Relaxed structures: Fm-3m Pt(111) on R-3 In6WO12(0001)

12 cells of Pt(111) on 1 of In6WO12(0001), with [11-2] along [11-20]; the film is strained by −1.5% and −1.5% in the plane and +2.2% along its normal. The learned potential PET-MAD placed the film on the substrate, for up to three pairs of terminations. DFT then relaxed up to 6 Å on each side of the interface, with the rest of the substrate held and the rest of the film rigid, and the same atoms of each slab alone.

The interface (In42O84Pt72W7), relaxed in r2SCAN+rVV10:
205
Lattice="9.4966 0 0 -4.7483 8.2243 0 0 0 48" pbc="T T F"
O 0.8 1.418 7.292
O -3.926 6.826 7.29
O 3.121 8.218 7.289
O 4.019 0.945 7.729
O 6.669 3.01 7.729
O 3.556 4.273 7.73
W -0.002 0.002 8.112
In 6.158 1.032 8.198
In 2.56 2.374 8.201
In 5.523 4.821 8.198
In -0.98 3.371 8.638
In 2.317 5.691 8.64
In -1.34 7.387 8.639
O 1.05 3.849 8.785
O -1.943 5.39 8.783
O 0.891 7.212 8.783
O 1.649 0.221 9.404
O 8.487 1.318 9.406
O 4.113 6.69 9.403
O 5.621 1.386 10.278
O 3.136 2.664 10.278
O 5.486 4.176 10.277
O -0.857 3.708 10.804
O 1.967 5.63 10.806
O -1.109 7.113 10.805
In 1.323 3.699 11.118
In -2.208 5.228 11.118
In 0.884 7.524 11.118
W 4.748 2.743 11.361
In 2.179 0.272 11.506
In 8.172 1.753 11.508
In 3.894 6.205 11.506
O 0.847 1.809 11.889
O -3.605 6.588 11.889
O 2.759 8.055 11.889
O 4.088 1.276 12.384
O 6.347 2.902 12.384
O 3.809 4.046 12.384
O 0.939 4.178 13.246
O -1.599 5.322 13.246
O 0.66 6.948 13.246
O 1.984 0.163 13.758
O 8.363 1.636 13.758
O 3.898 6.425 13.758
In 0.864 2.054 14.11
In -3.401 6.449 14.11
In 2.537 7.945 14.11
W 0 5.483 14.306
In 3.885 0.687 14.503
In 6.959 3.021 14.503
In 3.401 4.517 14.503
O 5.882 1.105 14.855
O 2.764 2.578 14.855
O 5.599 4.541 14.855
O -0.66 4.018 15.366
O 1.599 5.644 15.366
O -0.939 6.787 15.366
O 0.66 1.465 16.229
O -3.809 6.92 16.229
O 3.149 8.063 16.229
O 3.898 0.942 16.74
O 6.732 2.905 16.74
O 3.615 4.378 16.74
In 6.096 0.966 17.093
In 2.537 2.462 17.093
In 5.612 4.796 17.093
W 0 0 17.289
In -0.864 3.428 17.486
In 2.211 5.762 17.486
In -1.347 7.258 17.486
O 1.133 3.846 17.838
O -1.984 5.319 17.838
O 0.851 7.283 17.838
O 1.599 0.161 18.349
O 8.558 1.304 18.349
O 4.088 6.759 18.349
O 5.687 1.437 19.212
O 3.149 2.58 19.212
O 5.408 4.207 19.212
O -0.851 3.683 19.723
O 1.984 5.646 19.723
O -1.133 7.119 19.723
In 1.347 3.708 20.075
In -2.211 5.204 20.075
In 0.864 7.537 20.075
W 4.748 2.741 20.272
In 2.211 0.279 20.468
In 8.149 1.775 20.468
In 3.885 6.17 20.468
O 0.851 1.8 20.821
O -3.615 6.588 20.821
O 2.764 8.061 20.821
O 4.088 1.276 21.332
O 6.347 2.902 21.332
O 3.809 4.046 21.332
O 0.952 4.175 22.166
O -1.58 5.361 22.176
O 0.711 6.924 22.199
O 1.975 0.159 22.748
O 8.356 1.663 22.665
O 3.891 6.419 22.719
In 0.87 2.108 23.029
In -3.374 6.417 23.041
In 2.54 7.991 22.975
W 0.043 5.496 23.253
In 6.896 3.026 23.421
In 3.869 0.703 23.502
In 3.447 4.512 23.527
O 5.87 1.088 23.808
O 2.771 2.58 23.899
O 5.592 4.585 23.858
O -0.712 3.967 24.19
O -0.917 6.755 24.333
O 1.568 5.476 24.383
O 3.241 8.121 24.977
O 0.587 1.582 25.129
O -3.693 6.861 25.322
O 6.666 2.922 25.619
O 3.938 0.888 25.752
O 3.684 4.351 25.829
W 4.753 8.196 26.035
In 6.191 0.962 26.105
In 2.599 2.379 26.205
In -0.757 3.286 26.164
In 5.707 4.675 26.354
In -1.132 7.154 26.516
In 2.223 5.62 26.634
O 0.978 7.219 26.553
O -1.657 5.13 26.832
O 1.144 3.723 26.95
O 8.272 1.423 27.063
O 1.368 0.552 27.237
O 3.878 7.081 27.256
Pt 5.729 3.399 28.855
Pt 8.127 1.988 29.037
Pt 3.445 2.054 29.032
Pt -1.403 4.74 28.996
Pt 5.752 0.689 29.079
Pt 1.039 3.416 29.103
Pt 1.14 0.642 29.243
Pt 3.437 4.748 29.194
Pt 5.821 6.084 29.209
Pt 1.039 6.16 29.24
Pt -1.283 7.499 29.199
Pt 3.45 7.489 29.26
Pt 7.5 3.381 31.26
Pt 7.504 0.624 31.443
Pt 0.368 2.024 31.4
Pt 5.146 2.046 31.412
Pt 0.342 4.759 31.445
Pt 2.783 0.68 31.523
Pt 2.728 3.38 31.492
Pt 5.14 4.735 31.485
Pt -1.988 6.126 31.494
Pt 2.742 6.106 31.545
Pt 0.386 7.536 31.528
Pt 5.154 7.491 31.526
Pt 6.781 2.055 33.696
Pt -0.359 3.402 33.722
Pt -0.35 0.678 33.766
Pt 4.388 0.677 33.788
Pt 1.991 2.038 33.794
Pt 4.384 3.395 33.754
Pt -2.713 4.739 33.751
Pt 2.006 4.781 33.799
Pt -0.349 6.139 33.786
Pt 4.401 6.139 33.803
Pt -2.726 7.495 33.799
Pt 2.032 7.55 33.797
Pt 1.257 0.686 36.069
Pt 6.006 0.686 36.069
Pt -1.117 2.057 36.069
Pt 3.632 2.057 36.069
Pt 1.257 3.427 36.069
Pt 6.006 3.427 36.069
Pt -1.117 4.798 36.069
Pt 3.632 4.798 36.069
Pt -3.491 6.169 36.069
Pt 1.257 6.169 36.069
Pt -1.117 7.539 36.069
Pt 3.632 7.539 36.069
Pt 2.84 0.683 38.37
Pt 7.588 0.683 38.37
Pt 0.466 2.054 38.37
Pt 5.214 2.054 38.37
Pt -1.908 3.425 38.37
Pt 2.84 3.425 38.37
Pt 0.466 4.795 38.37
Pt 5.214 4.795 38.37
Pt -1.908 6.166 38.37
Pt 2.84 6.166 38.37
Pt -4.283 7.537 38.37
Pt 0.466 7.537 38.37
Pt -0.328 0.685 40.711
Pt 4.42 0.685 40.711
Pt 2.046 2.056 40.711
Pt 6.794 2.056 40.711
Pt -0.328 3.427 40.711
Pt 4.42 3.427 40.711
Pt -2.702 4.798 40.711
Pt 2.046 4.798 40.711
Pt -0.328 6.168 40.711
Pt 4.42 6.168 40.711
Pt -2.702 7.539 40.711
Pt 2.046 7.539 40.711

The strained slab of Fm-3m Pt(111) alone (Pt72), relaxed in r2SCAN+rVV10:
72
Lattice="9.4966 0 0 -4.7483 8.2243 0 0 0 25.6" pbc="T T F"
Pt 1.242 0.626 7.04
Pt 5.991 0.626 7.04
Pt -1.132 1.997 7.041
Pt 3.617 1.997 7.04
Pt 1.242 3.368 7.041
Pt 5.991 3.368 7.04
Pt -1.132 4.738 7.04
Pt 3.617 4.739 7.041
Pt -3.506 6.109 7.04
Pt 1.242 6.109 7.041
Pt -1.132 7.48 7.039
Pt 3.616 7.48 7.041
Pt 2.815 0.611 9.362
Pt 7.563 0.611 9.363
Pt 0.441 1.981 9.363
Pt 5.19 1.982 9.362
Pt -1.933 3.353 9.363
Pt 2.815 3.351 9.363
Pt 0.441 4.723 9.363
Pt 5.19 4.723 9.363
Pt -1.933 6.094 9.362
Pt 2.815 6.093 9.364
Pt -4.308 7.464 9.363
Pt 0.441 7.465 9.362
Pt -0.34 0.628 11.659
Pt 4.409 0.628 11.658
Pt 2.034 1.999 11.659
Pt 6.783 1.999 11.658
Pt -0.34 3.37 11.659
Pt 4.409 3.369 11.659
Pt -2.714 4.741 11.658
Pt 2.034 4.74 11.659
Pt -0.34 6.112 11.658
Pt 4.409 6.111 11.659
Pt -2.714 7.482 11.658
Pt 2.035 7.482 11.659
Pt 1.253 0.641 13.95
Pt 6.001 0.641 13.95
Pt -1.121 2.012 13.95
Pt 3.627 2.012 13.95
Pt 1.253 3.383 13.95
Pt 6.001 3.383 13.95
Pt -1.121 4.754 13.95
Pt 3.627 4.754 13.95
Pt -3.496 6.124 13.95
Pt 1.253 6.124 13.95
Pt -1.121 7.495 13.95
Pt 3.627 7.495 13.95
Pt 2.835 0.639 16.251
Pt 7.583 0.639 16.251
Pt 0.461 2.01 16.251
Pt 5.209 2.01 16.251
Pt -1.913 3.381 16.251
Pt 2.835 3.381 16.251
Pt 0.461 4.751 16.251
Pt 5.209 4.751 16.251
Pt -1.913 6.122 16.251
Pt 2.835 6.122 16.251
Pt -4.287 7.493 16.251
Pt 0.461 7.493 16.251
Pt -0.333 0.641 18.592
Pt 4.415 0.641 18.592
Pt 2.041 2.012 18.592
Pt 6.79 2.012 18.592
Pt -0.333 3.383 18.592
Pt 4.415 3.383 18.592
Pt -2.707 4.753 18.592
Pt 2.041 4.753 18.592
Pt -0.333 6.124 18.592
Pt 4.415 6.124 18.592
Pt -2.707 7.495 18.592
Pt 2.041 7.495 18.592
